Relaxed structures from a DFT study of SiFI3 adsorbed on Si-terminated hexagonal MoSi2(10-11)

They can include metastable forms and reference structures, such as a clean host or a free molecule. Learned potentials proposed many of the starting structures, and made any amorphous part.

A slab (FI3Mo18Si43), relaxed in rev-vdW-DF2 with the first 27 atoms held:
65
Lattice="10.3614 0 0 -1.1248 10.3002 0 0 0 25" pbc="T T F"
Si 4.466 0.665 6
Si 9.451 2.389 6.018
Si 7.545 4.098 6
Si 2.169 5.822 6.018
Si 0.262 7.532 6
Si 5.248 9.255 6.018
Si 1.502 1.751 6.596
Si 4.58 5.184 6.596
Si 7.659 8.617 6.596
Si 7.383 1.099 7.139
Mo 5.476 2.832 7.148
Si 0.1 4.532 7.139
Mo 8.555 6.265 7.148
Si 3.179 7.965 7.139
Mo 1.273 9.699 7.148
Mo 9.818 0.487 7.717
Mo 2.536 3.92 7.717
Mo 5.614 7.354 7.717
Si 3.408 1.566 8.296
Mo 8.417 3.292 8.287
Si 6.487 4.999 8.296
Mo 1.134 6.726 8.287
Si -0.796 8.433 8.296
Mo 4.213 10.159 8.287
Si 0.491 2.657 8.839
Si 3.57 6.09 8.839
Si 6.649 9.524 8.839
Si 1.392 0.372 9.374
Si 6.366 2.107 9.429
Si 4.47 3.806 9.374
Si 9.444 5.539 9.43
Si 7.549 7.239 9.375
Si 2.161 8.971 9.432
Si 8.771 1.477 10.078
Si 1.488 4.913 10.084
Si 4.566 8.348 10.084
Mo 2.341 2.557 10.48
Mo 5.421 5.993 10.479
Mo 8.502 9.422 10.477
Si 4.275 0.84 10.591
Si 7.352 4.276 10.59
Si 0.072 7.705 10.592
Mo 6.707 0.194 11.173
Mo 9.782 3.624 11.17
Mo 2.501 7.056 11.181
Mo 5.26 3.054 11.611
Mo 8.338 6.486 11.616
Mo 1.056 9.922 11.616
Si 0.313 1.28 11.837
Si 3.397 4.711 11.836
Si 6.477 8.15 11.838
Si 7.661 2.403 12.223
Si 0.376 5.834 12.23
Si 3.455 9.271 12.229
Si 8.779 0.019 12.826
Si 3.233 1.738 12.828
Si 1.485 3.447 12.831
Si 6.3 5.164 12.828
Si 4.577 6.889 12.832
Si 9.383 8.604 12.826
I 8.43 2.97 15.621
I 4.666 10.213 15.661
F 5.147 3.15 15.886
Si 6.27 2.17 16.468
I 6.175 2.309 18.898

A slab (FI3Mo18Si43), relaxed in rev-vdW-DF2 with the first 27 atoms held:
65
Lattice="10.3614 0 0 -1.1248 10.3002 0 0 0 25" pbc="T T F"
Si 4.466 0.665 6
Si 9.451 2.389 6.018
Si 7.545 4.098 6
Si 2.169 5.822 6.018
Si 0.262 7.532 6
Si 5.248 9.255 6.018
Si 1.502 1.751 6.596
Si 4.58 5.184 6.596
Si 7.659 8.617 6.596
Si 7.383 1.099 7.139
Mo 5.476 2.832 7.148
Si 0.1 4.532 7.139
Mo 8.555 6.265 7.148
Si 3.179 7.965 7.139
Mo 1.273 9.699 7.148
Mo 9.818 0.487 7.717
Mo 2.536 3.92 7.717
Mo 5.614 7.354 7.717
Si 3.408 1.566 8.296
Mo 8.417 3.292 8.287
Si 6.487 4.999 8.296
Mo 1.134 6.726 8.287
Si -0.796 8.433 8.296
Mo 4.213 10.159 8.287
Si 0.491 2.657 8.839
Si 3.57 6.09 8.839
Si 6.649 9.524 8.839
Si 1.391 0.373 9.375
Si 6.364 2.104 9.432
Si 4.47 3.805 9.375
Si 9.445 5.54 9.43
Si 7.548 7.24 9.374
Si 2.161 8.973 9.43
Si 8.77 1.482 10.084
Si 1.488 4.911 10.079
Si 4.567 8.347 10.085
Mo 2.344 2.556 10.477
Mo 5.42 5.991 10.48
Mo 8.5 9.427 10.478
Si 4.275 0.839 10.592
Si 7.354 4.274 10.59
Si 0.069 7.709 10.59
Mo 6.705 0.189 11.181
Mo 9.786 3.628 11.174
Mo 2.5 7.058 11.171
Mo 5.259 3.055 11.616
Mo 8.339 6.488 11.611
Mo 1.056 9.919 11.616
Si 0.319 1.283 11.839
Si 3.391 4.713 11.837
Si 6.476 8.144 11.837
Si 7.659 2.404 12.229
Si 0.378 5.837 12.227
Si 3.455 9.268 12.231
Si 8.781 0.022 12.831
Si 3.225 1.738 12.827
Si 1.496 3.452 12.828
Si 6.312 5.169 12.826
Si 4.564 6.88 12.832
Si 9.382 8.599 12.826
I 1.175 6.44 15.602
I 8.856 3.43 15.661
I 7.647 7.233 16.322
Si 9.443 5.615 16.591
F 9.714 5.423 18.156

A slab (FI3Mo18Si43), relaxed in rev-vdW-DF2 with the first 27 atoms held:
65
Lattice="10.3614 0 0 -1.1248 10.3002 0 0 0 25" pbc="T T F"
Si 4.466 0.665 6
Si 9.451 2.389 6.018
Si 7.545 4.098 6
Si 2.169 5.822 6.018
Si 0.262 7.532 6
Si 5.248 9.255 6.018
Si 1.502 1.751 6.596
Si 4.58 5.184 6.596
Si 7.659 8.617 6.596
Si 7.383 1.099 7.139
Mo 5.476 2.832 7.148
Si 0.1 4.532 7.139
Mo 8.555 6.265 7.148
Si 3.179 7.965 7.139
Mo 1.273 9.699 7.148
Mo 9.818 0.487 7.717
Mo 2.536 3.92 7.717
Mo 5.614 7.354 7.717
Si 3.408 1.566 8.296
Mo 8.417 3.292 8.287
Si 6.487 4.999 8.296
Mo 1.134 6.726 8.287
Si -0.796 8.433 8.296
Mo 4.213 10.159 8.287
Si 0.491 2.657 8.839
Si 3.57 6.09 8.839
Si 6.649 9.524 8.839
Si 1.391 0.373 9.374
Si 6.365 2.106 9.43
Si 4.47 3.806 9.375
Si 9.444 5.537 9.432
Si 7.55 7.239 9.374
Si 2.162 8.973 9.429
Si 8.771 1.48 10.084
Si 1.487 4.915 10.084
Si 4.567 8.344 10.078
Mo 2.343 2.56 10.479
Mo 5.423 5.989 10.477
Mo 8.499 9.424 10.48
Si 4.273 0.842 10.59
Si 7.354 4.272 10.592
Si 0.071 7.707 10.591
Mo 6.703 0.191 11.17
Mo 9.783 3.622 11.181
Mo 2.503 7.06 11.173
Mo 5.259 3.052 11.616
Mo 8.338 6.488 11.616
Mo 1.056 9.921 11.611
Si 0.318 1.278 11.836
Si 3.398 4.717 11.838
Si 6.471 8.147 11.837
Si 7.659 2.4 12.23
Si 0.376 5.838 12.23
Si 3.457 9.27 12.223
Si 8.768 0.014 12.831
Si 3.221 1.731 12.828
Si 1.498 3.456 12.832
Si 6.304 5.171 12.826
Si 4.575 6.886 12.827
Si 9.391 8.605 12.828
I 4.234 9.845 15.617
I 1.592 6.792 15.664
F 0.952 10.028 15.898
Si 2.077 9.046 16.473
I 1.994 9.181 18.904

A slab (FI3Mo18Si43), relaxed in rev-vdW-DF2 with the first 27 atoms held:
65
Lattice="10.3614 0 0 -1.1248 10.3002 0 0 0 25" pbc="T T F"
Si 4.466 0.665 6
Si 9.451 2.389 6.018
Si 7.545 4.098 6
Si 2.169 5.822 6.018
Si 0.262 7.532 6
Si 5.248 9.255 6.018
Si 1.502 1.751 6.596
Si 4.58 5.184 6.596
Si 7.659 8.617 6.596
Si 7.383 1.099 7.139
Mo 5.476 2.832 7.148
Si 0.1 4.532 7.139
Mo 8.555 6.265 7.148
Si 3.179 7.965 7.139
Mo 1.273 9.699 7.148
Mo 9.818 0.487 7.717
Mo 2.536 3.92 7.717
Mo 5.614 7.354 7.717
Si 3.408 1.566 8.296
Mo 8.417 3.292 8.287
Si 6.487 4.999 8.296
Mo 1.134 6.726 8.287
Si -0.796 8.433 8.296
Mo 4.213 10.159 8.287
Si 0.491 2.657 8.839
Si 3.57 6.09 8.839
Si 6.649 9.524 8.839
Si 1.391 0.373 9.375
Si 6.364 2.104 9.432
Si 4.471 3.806 9.375
Si 9.444 5.539 9.43
Si 7.549 7.239 9.374
Si 2.16 8.973 9.43
Si 8.768 1.482 10.087
Si 1.486 4.913 10.082
Si 4.565 8.348 10.085
Mo 2.345 2.557 10.472
Mo 5.423 5.992 10.479
Mo 8.501 9.426 10.477
Si 4.274 0.839 10.596
Si 7.351 4.272 10.591
Si 0.069 7.706 10.594
Mo 6.704 0.191 11.181
Mo 9.782 3.625 11.172
Mo 2.5 7.059 11.168
Mo 5.257 3.056 11.619
Mo 8.339 6.488 11.614
Mo 1.056 9.919 11.617
Si 0.322 1.284 11.84
Si 3.397 4.719 11.836
Si 6.475 8.146 11.831
Si 7.66 2.409 12.238
Si 0.378 5.831 12.233
Si 3.456 9.264 12.233
Si 8.776 0.023 12.828
Si 3.212 1.743 12.829
Si 1.489 3.461 12.816
Si 6.308 5.176 12.832
Si 4.562 6.885 12.832
Si 9.369 8.601 12.823
I 1.104 7.225 15.598
I 9.824 3.564 15.966
I 3.464 4.069 16.406
Si 1.257 5.051 16.722
F 1.04 5.296 18.288

A slab (FI3Mo18Si43), relaxed in rev-vdW-DF2 with the first 27 atoms held:
65
Lattice="10.3614 0 0 -1.1248 10.3002 0 0 0 25" pbc="T T F"
Si 4.466 0.665 6
Si 9.451 2.389 6.018
Si 7.545 4.098 6
Si 2.169 5.822 6.018
Si 0.262 7.532 6
Si 5.248 9.255 6.018
Si 1.502 1.751 6.596
Si 4.58 5.184 6.596
Si 7.659 8.617 6.596
Si 7.383 1.099 7.139
Mo 5.476 2.832 7.148
Si 0.1 4.532 7.139
Mo 8.555 6.265 7.148
Si 3.179 7.965 7.139
Mo 1.273 9.699 7.148
Mo 9.818 0.487 7.717
Mo 2.536 3.92 7.717
Mo 5.614 7.354 7.717
Si 3.408 1.566 8.296
Mo 8.417 3.292 8.287
Si 6.487 4.999 8.296
Mo 1.134 6.726 8.287
Si -0.796 8.433 8.296
Mo 4.213 10.159 8.287
Si 0.491 2.657 8.839
Si 3.57 6.09 8.839
Si 6.649 9.524 8.839
Si 1.391 0.373 9.374
Si 6.365 2.106 9.43
Si 4.47 3.806 9.375
Si 9.444 5.537 9.432
Si 7.55 7.239 9.375
Si 2.162 8.973 9.429
Si 8.771 1.48 10.084
Si 1.487 4.915 10.084
Si 4.567 8.344 10.078
Mo 2.343 2.56 10.479
Mo 5.423 5.989 10.477
Mo 8.499 9.424 10.48
Si 4.273 0.842 10.59
Si 7.354 4.272 10.592
Si 0.071 7.707 10.591
Mo 6.704 0.191 11.17
Mo 9.783 3.622 11.181
Mo 2.503 7.06 11.173
Mo 5.259 3.052 11.616
Mo 8.338 6.488 11.617
Mo 1.057 9.921 11.611
Si 0.319 1.278 11.836
Si 3.399 4.716 11.838
Si 6.47 8.147 11.837
Si 7.659 2.4 12.23
Si 0.376 5.838 12.23
Si 3.457 9.269 12.223
Si 8.767 0.014 12.831
Si 3.221 1.73 12.828
Si 1.499 3.456 12.832
Si 6.303 5.171 12.826
Si 4.574 6.886 12.827
Si 9.391 8.605 12.828
I 4.243 9.842 15.616
I 1.59 6.798 15.66
F 0.963 10.036 15.899
Si 2.084 9.049 16.472
I 2.004 9.178 18.904
